Relaxed structures: amorphous SiO2/HfO2 with an oxide layer of 75% Gd and 25% La

Each slab has the added oxide between SiO2 below and HfO2 above. Learned potentials melted, quenched and relaxed it. DFT then relaxed only its middle, for up to 12 steps.

A slab (Gd6Hf24La2O108Si24), relaxed in r2SCAN:
164
Lattice="10.5 0 0 0 10.5 0 0 0 29" pbc="T T F"
O 7.487 4.775 5.036
O 4.785 4.361 5.145
O 6.222 2.207 5.308
O 2.153 3.563 5.505
O 9.976 4.324 5.469
O 9.567 6.902 5.501
Si 6.265 3.812 5.594
O 1.538 8.068 5.721
O 0.274 1.742 5.795
Si 8.825 5.439 5.799
O 9.984 9.557 5.89
O 6.051 10.086 5.868
O 8.296 1.01 5.962
Si 0.625 3.317 6.039
Si 3.409 4.463 6.028
O 2.889 5.972 6.05
O 4.306 8.141 6.125
Si 10.488 8.053 6.239
Si 6.728 1.001 6.292
Si 9.77 0.587 6.382
Si 2.859 7.511 6.489
Si 5.507 8.925 6.871
O 6.395 3.799 7.215
O 8.242 5.737 7.285
O 6.797 7.999 7.309
O 0.604 3.731 7.593
O 3.838 4.085 7.562
O 6.477 1.127 7.92
O 0.049 7.833 7.891
O 9.853 0.628 7.989
Si 7.15 6.618 8.102
O 2.609 7.785 8.073
Si 5.287 4.387 8.224
O 4.895 9.647 8.189
O 5.663 5.964 8.29
Si 1.321 8.394 8.815
O 1.507 10.014 8.764
Si 5.779 0.198 9.033
Si 0.382 0.613 9.223
Si 0.931 3.622 9.176
O 1.113 2.035 9.458
O 7.629 6.824 9.635
O 5.29 3.838 9.729
O 2.129 4.532 9.668
O 4.708 0.99 9.921
O 10.163 4.198 10.126
O 6.86 10.007 10.056
O 1.319 7.997 10.38
O 10.257 0.122 10.604
Si 7.344 6.499 11.188
Si 5.024 4.141 11.293
La 1.677 5.804 11.439
Si 4.564 1.071 11.515
Si 9.458 4.179 11.598
O 6.13 5.443 11.598
O 8.591 5.592 11.706
Si 6.978 9.719 11.655
O 8.743 2.721 11.777
O 5.074 2.582 11.906
O 7.093 8.041 11.87
O 3.782 4.877 11.957
Gd 1.103 9.745 11.969
O 3.178 0.456 12.074
O 5.581 10.417 12.255
O 8.124 0.094 12.418
O 0.017 4.456 12.796
Si 8.757 1.551 12.944
O 0.39 7.878 12.963
O 10.33 1.106 13.364
O 2.527 6.447 13.654
La 4.846 6.026 14.089
O 8.082 2.231 14.228
Si 1.438 7.515 14.16
Gd 3.848 10.377 14.298
O 2.276 1.51 14.353
O 2.158 8.969 14.379
O 4.981 3.777 14.482
Si 0.712 1.512 14.732
O 5.425 8.861 14.904
Gd 9.811 4.759 15.02
O 0.584 3.03 15.323
O 0.463 6.834 15.325
Gd 6.548 2.969 15.649
Gd 3.067 3.275 15.627
O 7.736 5.067 15.621
O 0.375 0.362 15.834
Gd 9.573 8.785 15.842
O 4.523 1.365 15.863
O 3.969 5.557 16
Si 6.539 9.078 16.044
O 7.662 10.303 16.018
O 7.561 7.792 16.1
O 2.52 1.978 17.516
O 6.175 4.332 17.539
O 9.717 4.7 17.468
O 9.637 7.222 17.544
O 5.768 9.515 17.471
O 9.513 1.903 17.64
O 2.332 4.585 17.632
Hf 7.656 5.927 17.562
O 2.575 9.993 17.642
O 6.236 1.691 17.707
O 2.447 7.194 17.693
Hf 4.263 0.752 17.841
O 5.87 6.865 17.76
O 9.639 9.825 17.782
Hf 0.825 0.754 17.922
Hf 4.087 5.985 17.925
Hf 7.964 0.699 18.022
Hf 0.782 6.056 18.043
Hf 9.542 3.405 19.106
O 4.301 2.224 19.241
Hf 6.139 3.243 19.185
Hf 2.527 3.32 19.179
O 7.759 7.427 19.22
Hf 5.944 8.401 19.21
Hf 2.522 8.652 19.171
O 0.794 2.252 19.347
Hf 9.47 8.457 19.251
O 7.879 2.205 19.489
O 7.848 4.758 19.474
O 0.755 7.475 19.505
O 4.18 7.467 19.475
O 4.253 4.716 19.558
O 0.751 4.784 19.641
O 7.742 9.947 19.582
O 4.35 10.006 19.581
O 0.864 10.051 19.612
O 2.546 3.624 21.26
O 6.048 3.62 21.259
O 9.543 3.622 21.258
O 2.55 8.873 21.264
O 6.043 8.872 21.258
O 9.545 8.871 21.261
O 2.545 0.901 21.456
O 6.043 0.9 21.457
O 9.545 0.898 21.455
O 6.046 6.149 21.452
O 2.546 6.152 21.455
O 9.546 6.15 21.455
Hf 0.795 5.039 21.742
Hf 4.295 5.037 21.741
Hf 7.795 5.037 21.741
Hf 0.795 10.288 21.745
Hf 4.294 10.286 21.746
Hf 7.793 10.287 21.743
Hf 2.545 2.374 22.845
Hf 6.045 2.374 22.846
Hf 9.544 2.375 22.843
Hf 2.547 7.623 22.847
Hf 6.046 7.624 22.843
Hf 9.546 7.624 22.846
O 0.792 3.671 23.216
O 4.296 3.669 23.217
O 7.795 3.671 23.219
O 0.794 8.919 23.221
O 4.298 8.919 23.223
O 7.793 8.92 23.217
O 0.794 1.229 23.27
O 4.293 1.228 23.272
O 7.795 1.229 23.267
O 0.796 6.478 23.269
O 4.297 6.476 23.268
O 7.796 6.478 23.267

A slab (Gd6Hf24La2O108Si24), relaxed in r2SCAN:
164
Lattice="10.5 0 0 0 10.5 0 0 0 29" pbc="T T F"
O 8.751 1.072 5.038
O 0.899 1.515 5.155
O 9.747 3.645 5.246
O 7.981 8.925 5.316
O 6.188 0.344 5.516
O 9.071 6.394 5.522
O 3.649 1.097 5.57
Si 9.928 2.061 5.626
Si 7.746 10.481 5.755
O 7.373 4.471 5.895
Si 8.949 4.845 6.027
Si 2.13 1.106 6.154
Si 8.864 7.868 6.197
O 10.311 8.581 6.276
Si 5.07 1.144 6.368
O 5.533 2.681 6.535
O 1.906 10.106 6.73
Si 6.373 3.944 7.045
O 9.815 1.931 7.255
O 2.064 2.247 7.287
O 8.029 0.079 7.361
O 5.334 5.141 7.386
Si 0.784 9.171 7.413
O 9.45 4.824 7.584
O 8.181 7.773 7.682
O 4.922 0.519 7.868
O 1.421 7.861 8.099
Si 9.256 0.728 8.194
O 7.304 3.575 8.339
O 10.433 10.126 8.425
O 3.167 4.187 8.535
Si 4.35 5.271 8.655
O 3.718 6.763 8.734
Si 2.384 2.801 8.75
Si 8.513 4.531 8.892
Si 4.075 0.276 9.225
Si 2.626 7.864 9.19
O 3.261 9.361 9.191
Si 8.336 7.559 9.297
O 3.188 1.608 9.482
O 9.135 1.398 9.647
O 1.005 2.912 9.614
O 8.128 5.95 9.561
O 5.231 4.879 9.924
O 7.101 8.282 9.986
O 9.733 7.961 10.09
O 9.217 3.885 10.213
Si 10.108 2.514 10.321
O 4.989 0.216 10.54
O 1.863 7.514 10.592
Si 0.357 7.767 11.286
Si 5.425 5.195 11.513
O 6.291 6.577 11.602
Si 6.808 8.265 11.622
O 7.357 9.961 11.684
O 10.323 2.125 11.864
Si 4.66 10.152 12.011
O 0.039 6.406 12.107
O 6.456 4.185 12.222
O 3.961 5.254 12.157
O 5.295 8.682 12.206
Gd 8.25 5.446 12.34
O 0.665 9.033 12.33
O 3.088 10.086 12.329
O 8.015 7.747 12.676
Si 7.091 0.414 12.912
O 7.856 1.847 12.957
O 5.418 0.671 13.096
Si 9.421 2.302 13.212
La 2.123 5.693 13.179
Si 2.036 9.247 13.273
O 9.474 3.868 13.596
O 2.515 7.795 13.748
O 7.437 10.156 14.287
O 9.874 1.344 14.415
O 7.694 5.586 14.64
O 2.028 10.201 14.64
Gd 7.771 7.983 14.811
O 3.732 4.502 15.089
O 1.202 4.759 15.321
Gd 5.796 5.018 15.596
Gd 9.543 4.875 15.701
La 4.314 0.589 15.773
O 5.882 7.242 15.843
Gd 7.838 1.083 15.915
O 9.533 7.157 15.905
Gd 0.585 0.6 16.011
Si 2.495 4.135 16.034
O 2.357 2.475 16.32
O 5.996 2.563 16.346
O 9.178 9.834 16.48
O 9.313 2.749 16.6
O 6.136 9.958 16.55
Hf 5.727 8.257 17.523
O 2.664 4.606 17.614
Hf 9.616 8.21 17.56
O 0.961 9.41 17.749
O 3.831 9.434 17.672
O 5.937 4.882 17.949
O 4.177 1.434 18.025
O 0.743 6.958 18.04
O 4.135 6.993 18.012
O 7.655 7.463 18.047
O 0.667 1.45 18.138
O 9.399 4.947 18.15
O 7.672 1.375 18.175
Hf 5.948 2.777 18.382
Hf 2.43 8.056 18.368
Hf 2.451 2.682 18.461
Hf 9.401 2.845 18.547
O 4.19 3.533 19.345
O 0.782 3.638 19.287
O 7.624 3.636 19.331
Hf 7.653 5.677 19.301
Hf 4.272 5.504 19.373
O 5.96 9.4 19.355
O 9.343 9.426 19.352
Hf 0.632 0.01 19.542
Hf 4.197 0.027 19.513
Hf 0.517 5.584 19.472
Hf 7.645 0.013 19.626
O 2.428 6.439 19.929
O 2.434 9.299 19.889
O 2.439 1.326 20.023
O 5.872 1.357 20.039
O 9.441 1.364 20.08
O 5.911 6.441 20.057
O 9.363 6.54 20.087
O 0.652 0.13 21.671
O 4.153 0.125 21.669
O 7.657 0.124 21.67
O 0.659 5.381 21.676
O 4.151 5.373 21.674
O 7.652 5.375 21.671
O 0.654 2.658 21.862
O 4.154 2.651 21.866
O 7.656 2.651 21.865
O 0.656 7.907 21.865
O 4.154 7.9 21.868
O 7.656 7.901 21.866
Hf 2.402 1.54 22.151
Hf 5.904 1.538 22.153
Hf 9.406 1.539 22.155
Hf 2.404 6.788 22.16
Hf 5.904 6.787 22.157
Hf 9.406 6.79 22.156
Hf 0.655 4.124 23.257
Hf 4.154 4.123 23.257
Hf 7.655 4.122 23.255
Hf 0.655 9.376 23.255
Hf 4.155 9.374 23.254
Hf 7.656 9.374 23.255
O 2.403 0.169 23.624
O 5.904 0.166 23.626
O 9.403 0.167 23.63
O 2.405 5.417 23.636
O 5.903 5.416 23.629
O 9.402 5.416 23.627
O 2.403 2.974 23.681
O 5.905 2.974 23.679
O 9.406 2.975 23.683
O 2.405 8.228 23.684
O 5.905 8.226 23.68
O 9.406 8.225 23.682

A slab (Gd6Hf24La2O108Si24), relaxed in r2SCAN:
164
Lattice="10.5 0 0 0 10.5 0 0 0 30" pbc="T T F"
O 8.5 3.417 5.174
O 6.526 1.433 5.692
Si 7.221 2.867 6.093
O 3.839 0.305 6.262
O 5.876 3.805 6.306
Si 9.366 3.855 6.563
Si 5.399 0.698 6.659
O 9.153 5.465 6.716
O 0.466 3.497 6.783
O 6.089 9.77 6.926
O 1.533 9.385 7.113
Si 2.679 0.043 7.41
O 8.234 2.994 7.446
O 3.312 3.668 7.407
O 7.688 7.738 7.504
O 1.906 1.447 7.642
Si 4.943 3.433 7.617
Si 1.785 3.06 7.709
O 5.182 1.82 7.849
Si 8.811 6.591 7.837
O 10.291 7.312 8.029
Si 6.584 8.789 8.094
Si 1.046 8.331 8.292
O 2.461 7.602 8.735
O 5.242 8.067 8.716
O 5.672 4.279 8.797
O 3.459 9.999 8.756
O 8.081 5.749 9.034
O 7.314 9.8 9.143
O 1.367 3.552 9.205
Si 3.756 8.474 9.288
O 0.505 9.265 9.506
Si 5.138 4.487 10.306
O 3.542 4.718 10.381
Si 2.205 3.796 10.595
Si 7.73 5.547 10.623
Si 7.554 10.178 10.664
O 7.546 1.283 10.795
O 6.074 5.676 10.859
O 3.91 8.501 10.882
O 5.561 3.07 10.995
O 8.032 3.953 11.041
Si 0.057 9.595 11.05
O 2.759 2.353 11.092
O 8.943 9.563 11.183
Si 7.082 2.694 11.418
O 0.469 0.618 11.498
O 8.39 6.646 11.535
O 6.46 9.355 11.548
O 4.476 0.43 11.706
O 1.304 4.441 11.763
Si 4.846 9.362 11.896
Si 3.546 1.605 12.273
O 0.578 8.67 12.304
Si 0.827 1.088 13.016
O 7.034 2.463 13.046
O 2.43 0.903 13.24
O 4.36 2.593 13.251
Si 0.75 4.211 13.286
O 4.776 8.73 13.332
O 0.332 2.58 13.363
La 7.548 7.565 13.419
O 9.958 5.017 13.678
Si 0.45 8.873 13.948
O 0.2 0.059 14.128
Si 5.712 2.239 14.064
O 7.046 5.642 14.214
O 1.903 4.442 14.398
Gd 8.361 3.92 14.674
O 9.62 8.268 14.659
O 5.619 0.81 14.8
O 1.716 8.427 14.83
O 6.038 3.309 15.207
La 4.117 9.299 15.405
O 5.884 7.826 15.609
O 8.55 1.994 15.713
Si 2.327 4.714 15.947
O 3.711 5.486 16.021
Gd 5.85 5.492 16.05
Gd 10.107 0.854 16.583
O 2.489 3.142 16.584
Gd 0.339 7.591 16.721
Gd 6.652 1.697 16.822
O 7.888 4.458 16.847
O 1.252 5.48 16.911
O 8.739 7.013 17.202
Gd 7.095 8.455 17.251
O 1.135 9.812 17.313
O 5.319 10.239 17.334
O 8.352 10.346 17.395
O 5.014 3.356 17.685
Si 3.488 2.874 17.831
O 6.236 6.44 18.249
Hf 8.419 5.423 18.471
O 3.288 1.427 18.582
O 10.181 1.361 18.835
O 0.198 6.874 18.879
O 6.759 1.356 19.109
O 3.023 3.883 19.083
O 10.104 4.264 19.136
O 3.229 6.41 19.165
O 3.24 9.34 19.233
O 6.74 9.243 19.321
Hf 1.402 10.371 19.271
O 6.858 4.29 19.403
Hf 4.987 5.233 19.384
Hf 1.419 5.382 19.398
O 10.13 9.357 19.379
Hf 4.986 10.47 19.355
Hf 8.486 0.069 19.5
O 8.388 6.779 20.24
O 1.5 1.45 20.63
Hf 10.163 2.779 20.573
O 4.833 1.455 20.748
Hf 3.156 2.558 20.75
Hf 6.813 2.753 20.675
Hf 3.22 7.846 20.66
Hf 10.21 7.822 20.651
O 5.12 6.672 20.788
Hf 6.765 7.846 20.767
O 8.544 1.498 20.874
O 1.453 6.662 20.988
O 1.439 3.988 21.081
O 4.888 3.98 21.063
O 1.489 9.178 21.055
O 4.959 9.198 21.115
O 8.515 3.899 21.234
O 8.433 9.2 21.188
O 3.213 2.81 22.78
O 6.71 2.814 22.783
O 10.216 2.818 22.779
O 3.215 8.062 22.772
O 6.714 8.066 22.776
O 10.214 8.067 22.78
O 3.216 0.089 22.974
O 6.716 0.093 22.969
O 10.216 0.094 22.966
O 3.214 5.336 22.968
O 6.715 5.341 22.971
O 10.213 5.345 22.977
Hf 1.461 4.226 23.262
Hf 4.964 4.221 23.262
Hf 8.465 4.228 23.264
Hf 1.464 9.476 23.258
Hf 4.966 9.475 23.258
Hf 8.466 9.477 23.258
Hf 3.215 1.559 24.365
Hf 6.715 1.559 24.364
Hf 10.216 1.561 24.36
Hf 3.215 6.809 24.355
Hf 6.715 6.812 24.359
Hf 10.215 6.815 24.365
O 1.461 2.853 24.737
O 4.96 2.854 24.741
O 8.467 2.853 24.734
O 1.467 8.105 24.731
O 4.964 8.104 24.73
O 8.464 8.106 24.732
O 1.463 0.411 24.787
O 4.968 0.412 24.786
O 8.466 0.411 24.787
O 1.467 5.664 24.788
O 4.965 5.663 24.782
O 8.462 5.664 24.793

A slab (Gd6Hf24La2O108Si24), relaxed in r2SCAN:
164
Lattice="10.5 0 0 0 10.5 0 0 0 29" pbc="T T F"
O 1.021 2.878 5.241
O 8.848 3.365 5.221
O 9.662 0.844 5.371
O 3.728 3.622 5.406
O 1.872 5.429 5.428
O 8.934 8.699 5.368
O 8.555 5.945 5.45
O 5.6 1.878 5.709
O 6.349 4.383 5.703
Si 10.038 2.383 5.761
Si 2.183 3.877 5.836
Si 7.954 4.515 5.967
O 3.03 7.819 6.055
Si 8.817 10.15 6.103
Si 5.149 3.364 6.154
Si 9.135 7.288 6.17
O 4.617 9.996 6.223
O 7.244 10.468 6.22
O 0.26 7.228 6.347
Si 1.817 6.752 6.383
Si 5.798 0.552 6.599
Si 4.233 8.568 6.89
O 5.679 7.827 7.085
O 10.024 2.492 7.389
O 2.139 3.711 7.457
O 8.223 7.359 7.529
O 8.171 4.303 7.582
O 9.385 9.998 7.604
O 4.959 3.397 7.782
O 2.187 6.271 7.894
O 5.723 0.973 8.182
Si 9.48 3.697 8.331
Si 6.803 7.678 8.254
O 0.044 4.913 8.433
O 3.749 8.803 8.404
O 1.15 9.013 8.402
Si 1.66 4.864 8.489
Si 10.202 9.527 8.886
Si 5.437 2.368 8.961
O 6.893 9.009 9.163
O 6.333 6.502 9.314
Si 2.455 8.703 9.358
O 6.662 2.98 9.84
O 0.217 0.365 9.879
O 9.439 3.317 9.874
O 4.224 1.937 9.958
O 1.681 4.24 10.04
O 9.301 8.761 10
O 2.836 10.035 10.195
O 2.071 7.501 10.29
Si 7.768 8.964 10.538
Si 3.668 0.722 10.844
Si 0.209 3.816 10.83
Si 6.276 6.471 10.954
Si 0.799 0.894 11.312
O 7.423 10.362 11.3
Si 7.018 3.365 11.428
O 7.4 7.614 11.389
O 6.611 4.971 11.513
O 4.897 6.917 11.645
O 2.423 1.265 11.743
O 0.329 2.42 11.654
O 10.407 5.053 11.77
O 4.766 0.071 11.881
O 6.17 2.146 12.152
Gd 1.441 6.658 12.175
Si 6.28 0.528 12.333
O 8.347 3.325 12.322
O 0.363 0.018 12.581
O 3.015 8.343 12.885
Si 4.171 7.203 13.117
O 3.23 5.875 13.426
O 10.375 7.105 13.561
La 9.028 1.396 13.698
Gd 9.063 5.304 13.736
Gd 2.522 10.282 13.691
O 6.84 0.111 13.766
O 5.225 7.625 14.237
O 0.401 4.56 14.789
O 4.181 0.501 15.12
O 0.314 1.549 15.229
O 8.488 3.165 15.156
O 1.455 9.482 15.27
Gd 2.591 4.901 15.439
O 8.335 6.55 15.497
O 5.58 2.856 15.591
Gd 0.089 7.68 15.67
La 5.836 9.224 15.695
O 2.979 2.752 15.934
Si 4.357 1.884 15.975
Hf 10.248 3.287 16.22
O 2.131 6.8 16.292
O 9.539 9.598 16.51
Hf 0.755 0.118 16.706
O 7.06 0.981 16.848
Hf 7.128 3.171 16.863
O 6.377 5.032 17.208
O 1.212 4.102 17.302
O 8.906 4.391 17.416
Hf 7.959 6.412 17.449
O 9.67 1.529 17.596
O 4.372 1.582 17.607
O 9.903 7.014 17.649
O 4.549 8.404 17.611
O 7.283 8.522 17.555
O 3.687 4.988 17.854
O 1.439 8.91 17.942
Hf 8.253 10.367 17.913
O 1.703 1.255 18.064
Hf 2.881 7.277 18.065
Hf 2.788 3.04 18.21
O 6.491 3.022 18.782
Hf 5.363 4.969 19.064
O 6.628 6.591 19.142
Gd 0.024 4.942 19.167
Hf 0.082 8.126 19.297
Hf 5.677 8.43 19.302
Hf 5.403 1.298 19.376
Hf 0.173 1.69 19.437
O 1.499 6.743 19.414
O 6.8 10.298 19.364
O 9.689 10.131 19.522
O 1.476 3.187 19.683
O 4.207 6.8 19.706
O 4.167 3.102 19.767
O 9.356 3.07 19.832
O 4.294 10.133 19.819
O 9.25 6.708 19.873
O 0.087 1.404 21.419
O 5.34 1.407 21.439
O 0.088 4.899 21.423
O 5.338 4.905 21.438
O 0.088 8.404 21.421
O 5.34 8.401 21.437
O 2.812 1.403 21.626
O 8.059 1.4 21.622
O 2.813 4.899 21.628
O 8.058 4.901 21.616
O 2.814 8.404 21.627
O 8.059 8.4 21.613
Hf 3.93 3.151 21.924
Hf 9.176 3.151 21.901
Hf 3.931 6.652 21.921
Hf 9.178 6.65 21.901
Hf 3.928 10.153 21.92
Hf 9.176 10.15 21.9
Hf 1.335 1.4 23.009
Hf 6.595 1.399 23.02
Hf 1.339 4.898 23.011
Hf 6.595 4.9 23.017
Hf 1.339 8.401 23.008
Hf 6.597 8.398 23.016
O 2.487 3.148 23.445
O 0.045 3.15 23.376
O 5.301 3.155 23.397
O 7.743 3.151 23.434
O 0.046 6.652 23.375
O 2.486 6.651 23.438
O 5.299 6.652 23.397
O 7.744 6.651 23.432
O 7.743 10.145 23.434
O 0.043 10.156 23.374
O 2.485 10.151 23.441
O 5.299 10.153 23.392

A slab (Gd6Hf24La2O108Si24), relaxed in r2SCAN:
164
Lattice="10.5 0 0 0 10.5 0 0 0 30" pbc="T T F"
O 0.058 4.29 5.421
O 0.013 8.662 5.413
O 9.067 2.102 5.53
O 8.322 10.027 5.492
O 1.52 6.485 5.664
O 8.272 7.332 5.687
O 6.614 1.457 5.811
O 2.605 4.09 5.786
O 2.578 8.879 5.753
O 8.034 4.657 5.884
Si 9.26 3.594 6.09
Si 1.286 8.006 6.142
Si 9.034 8.709 6.063
Si 8.101 0.973 6.166
Si 1.323 4.971 6.161
O 4.821 10.1 6.177
O 4.25 2.17 6.27
O 4.728 7.453 6.308
O 4.949 4.838 6.609
Si 3.943 8.838 6.603
Si 5.319 1.043 6.667
Si 3.852 3.66 6.699
Si 8.076 6.075 6.691
Si 5.199 6.271 7.313
O 6.773 6.34 7.574
O 9.481 3.463 7.707
O 9.126 8.83 7.687
O 8.233 0.871 7.789
O 1.112 4.947 7.789
O 9.29 6.03 7.772
O 1.049 8.034 7.754
O 3.565 8.89 8.182
O 5.707 0.946 8.257
O 3.523 3.583 8.259
Si 10.117 4.784 8.411
Si 10.39 8.672 8.69
O 4.507 6.543 8.761
Si 7.152 0.854 9.008
O 1.491 1.993 9.036
O 0.227 10.172 9.228
Si 3.916 7.91 9.435
Si 2.7 3.017 9.542
O 7.409 2.196 9.937
O 9.76 4.791 9.938
Si 0.704 0.98 10.028
O 10.104 7.754 9.972
O 7.353 10.109 10.035
O 4.988 8.733 10.344
O 2.085 4.179 10.414
O 3.675 2.124 10.533
O 2.857 7.332 10.507
O 9.978 1.845 10.713
La 6.754 4.992 10.689
O 7.815 6.817 11.025
O 1.692 0.572 11.247
Si 8.466 2.196 11.235
Si 9.246 7.483 11.335
O 4.792 5.661 11.555
Si 7.676 9.953 11.637
Gd 0.457 4.532 11.684
Si 3.074 1.268 11.809
O 8.353 3.626 11.915
Si 3.509 6.585 11.871
O 8.924 8.991 11.949
Si 4.837 9.147 11.913
O 4.123 0.061 12.097
O 7.992 0.945 12.179
O 10.119 6.622 12.393
O 6.383 9.364 12.498
O 2.281 5.949 12.68
O 4.11 7.937 12.707
O 2.78 2.112 13.137
O 0.353 4.094 13.916
Gd 0.866 6.422 14.289
Gd 6.636 9.097 15.105
O 4.856 0.205 15.206
Si 9.962 3.8 15.225
O 7.559 7.213 15.197
La 2.671 2.855 15.266
O 8.421 3.284 15.272
O 7.494 0.629 15.437
O 5.098 3.359 15.371
O 2.496 5.256 15.514
O 9.919 5.296 15.923
O 0.695 7.931 15.889
O 0.16 2.538 16.001
Gd 7.423 5.284 15.983
O 3.758 8.066 16.005
Hf 5.86 1.767 16.081
O 1.938 10.354 16.259
O 9.77 10.101 16.413
Hf 8.993 1.435 16.543
Si 0.694 9.382 16.638
Hf 3.648 6.277 16.676
Hf 3.848 9.924 16.724
O 5.546 5.854 17.043
O 5.874 9.304 17.314
O 4.263 1.497 17.373
O 7.264 2.171 17.531
Gd 0.213 6.493 17.764
O 1.975 2.928 18.015
O 7.954 5.444 18.21
O 2.389 6.328 18.206
O 0.845 8.913 18.226
O 9.557 1.371 18.537
O 3.726 9.635 18.788
O 0.106 4.693 18.996
Hf 6.096 5.825 18.982
Hf 3.647 2.458 19.096
O 4.364 4.518 19.061
Hf 5.692 9.01 19.24
Hf 0.462 2.689 19.337
O 7.062 7.627 19.445
O 4.605 7.144 19.545
Hf 7.482 2.016 19.575
O 9.746 7.167 19.606
O 5.532 2.199 19.821
O 7.026 10.429 19.825
Gd 9.055 9.208 19.877
Hf 2.075 9.329 19.887
O 8.967 3.333 20.035
Hf 3.116 5.792 19.994
O 2.298 1.304 20.08
Hf 8.919 5.364 20.099
O 6.827 4.624 20.501
O 2.159 4.057 20.555
O 0.439 10.176 20.567
O 1.963 7.366 20.724
O 7.958 1.595 21.584
O 0.142 2.15 21.659
O 3.001 9.698 21.706
O 10.33 5.364 21.817
O 8.075 6.425 21.921
O 4.658 5.639 22.037
O 8.247 9.256 21.976
O 5.562 9.014 22.118
Hf 1.451 0.463 22.318
Hf 1.165 3.808 22.282
Hf 6.149 4.121 22.303
Hf 6.591 0.359 22.385
O 5.455 2.199 22.458
Hf 1.057 7.07 22.54
O 0.599 9.039 22.654
O 2.478 2.359 22.809
Hf 6.729 7.543 23.065
Hf 9.149 2.044 23.228
O 7.782 3.539 23.35
O 2.093 5.265 23.288
Hf 8.938 5.352 23.445
Hf 3.937 9.179 23.521
O 2.641 7.593 23.747
Hf 9.322 9.323 23.687
O 10.47 0.595 23.838
O 6.66 5.615 23.752
O 7.971 0.501 23.894
Hf 4.064 1.95 23.891
O 10.245 3.733 23.871
Hf 3.947 5.852 23.852
O 10.021 7.012 23.931
O 5.255 0.26 24.011
O 2.742 0.242 24.051
O 5.026 7.565 24.285
O 4.395 3.9 24.366
O 7.788 8.301 24.458

A slab (Gd6Hf24La2O108Si24), relaxed in r2SCAN:
164
Lattice="10.5 0 0 0 10.5 0 0 0 29" pbc="T T F"
O 4.976 3.59 5.363
O 7.311 4.863 5.415
O 5.118 6.359 5.424
O 6.064 8.851 5.476
O 5.819 0.955 5.564
O 8.28 0.032 5.696
O 0.345 1.408 5.742
O 8.697 2.614 5.669
O 3.318 1.573 5.842
Si 5.746 4.946 5.88
Si 4.845 2.131 6.115
O 3.46 8.271 6.079
Si 6.719 10.214 6.1
Si 9.296 1.217 6.245
Si 8.514 4.124 6.227
O 9.864 5.05 6.173
Si 5.002 7.804 6.153
Si 1.825 1.175 6.42
O 1.703 10.051 6.425
O 1.164 7.209 6.63
Si 2.095 8.552 6.905
Si 0.31 5.913 7.204
O 5.679 4.941 7.512
O 5.481 2.404 7.625
O 1.847 2.175 7.708
O 7.958 3.794 7.724
O 6.62 9.999 7.737
O 5.318 7.782 7.753
O 9.252 0.925 7.875
O 1.253 4.799 7.937
Si 6.4 3.652 8.196
O 9.771 6.56 8.23
O 2.117 8.838 8.504
Si 1.799 3.466 8.686
Si 5.643 9.071 8.687
O 8.858 8.914 8.904
O 4.357 10.012 9.004
Si 8.983 0.017 9.177
Si 9.383 7.454 9.527
O 3.112 3.71 9.564
Si 2.967 9.562 9.696
O 0.672 2.975 9.789
O 6.271 3.777 9.774
O 7.68 0.594 9.998
O 6.299 8.735 10.08
O 10.226 0.407 10.163
O 8.023 6.788 10.208
O 3.523 6.037 10.441
O 2.364 0.302 10.479
O 0.008 7.463 10.683
Si 0.052 1.886 10.794
Si 3.145 4.538 10.97
Si 6.949 7.634 11.045
O 3.406 8.56 10.97
O 9.051 2.491 11.203
Si 5.986 3.635 11.337
Si 7.822 1.455 11.363
Si 4.018 7.143 11.506
O 6.395 2.119 11.742
O 5.629 6.956 11.688
O 4.441 3.9 11.768
O 1.833 4.635 11.896
O 6.96 4.639 12.122
O 0.767 1.699 12.245
O 7.704 8.419 12.254
O 8.165 0.456 12.613
La 0.735 6.535 12.604
La 2.642 0.323 12.706
O 3.399 6.831 12.947
Si 7.257 9.712 13.103
O 5.647 9.927 13.233
O 9.059 5.84 13.408
Si 7.805 4.741 13.488
O 8.483 3.374 14.01
O 1.117 9.133 14.121
Gd 0.051 2.675 14.198
O 2.532 2.019 14.341
O 6.852 5.363 14.694
O 7.615 9.529 14.688
Gd 4.491 6.15 14.847
O 3.522 9.682 14.868
O 2.602 7.201 15.348
Si 2.241 8.744 15.301
Hf 5.509 9.716 15.256
O 0.232 4.539 15.35
Gd 9.741 9.651 15.388
O 4.281 4.135 15.813
Gd 8.883 5.819 15.764
O 5.323 1.074 15.947
O 10.44 1.175 15.879
Hf 3.668 2.308 15.884
O 5.562 7.848 15.859
O 9.996 7.622 16.093
O 1.63 9.254 16.768
O 2.103 2.365 17.25
Gd 0.963 4.35 17.363
O 7.212 6.247 17.535
O 7.038 9.665 17.518
O 7.135 2.422 17.682
O 4.567 6.224 17.744
O 1.888 6.276 17.717
O 4.531 9.608 17.707
O 9.845 9.743 17.724
Hf 0.482 1.009 17.836
Gd 5.851 4.336 17.762
O 4.54 2.458 17.867
Hf 0.542 7.727 17.886
Hf 5.815 7.859 17.925
O 9.847 5.837 18.004
Hf 5.875 0.833 18.06
O 10.038 2.782 18.181
O 2.062 0.738 19.167
Hf 8.383 2.456 19.241
Hf 3.218 6.128 19.213
Hf 8.356 6.253 19.234
Hf 8.447 9.62 19.21
Hf 3.185 2.577 19.289
Hf 3.268 9.589 19.285
O 2.141 4.273 19.359
O 7.244 7.95 19.445
O 2.032 8.053 19.361
O 7.746 4.356 19.454
O 7.269 0.745 19.573
O 9.802 7.874 19.621
O 4.602 0.808 19.749
O 9.815 0.806 19.691
O 4.647 4.351 19.707
O 4.591 7.87 19.704
O 3.48 6.088 21.349
O 8.728 6.093 21.349
O 3.478 9.604 21.347
O 8.726 9.603 21.345
O 3.478 2.595 21.355
O 8.729 2.591 21.354
O 6.004 2.59 21.543
O 0.75 6.09 21.546
O 0.751 9.595 21.543
O 6 9.59 21.547
O 0.753 2.593 21.553
O 6.002 6.086 21.55
Hf 4.885 0.841 21.835
Hf 10.135 0.843 21.838
Hf 4.885 4.337 21.84
Hf 10.137 4.34 21.841
Hf 4.891 7.838 21.837
Hf 10.138 7.843 21.833
Hf 2.221 2.592 22.94
Hf 7.468 2.588 22.936
Hf 2.223 6.09 22.932
Hf 7.473 6.087 22.935
Hf 2.222 9.595 22.93
Hf 7.473 9.592 22.932
O 3.511 0.843 23.309
O 8.76 0.84 23.31
O 3.513 4.342 23.313
O 8.761 4.342 23.309
O 3.515 7.844 23.302
O 8.765 7.844 23.302
O 1.069 0.84 23.364
O 6.318 0.841 23.361
O 1.072 4.344 23.367
O 6.321 4.336 23.365
O 1.076 7.843 23.355
O 6.326 7.838 23.361
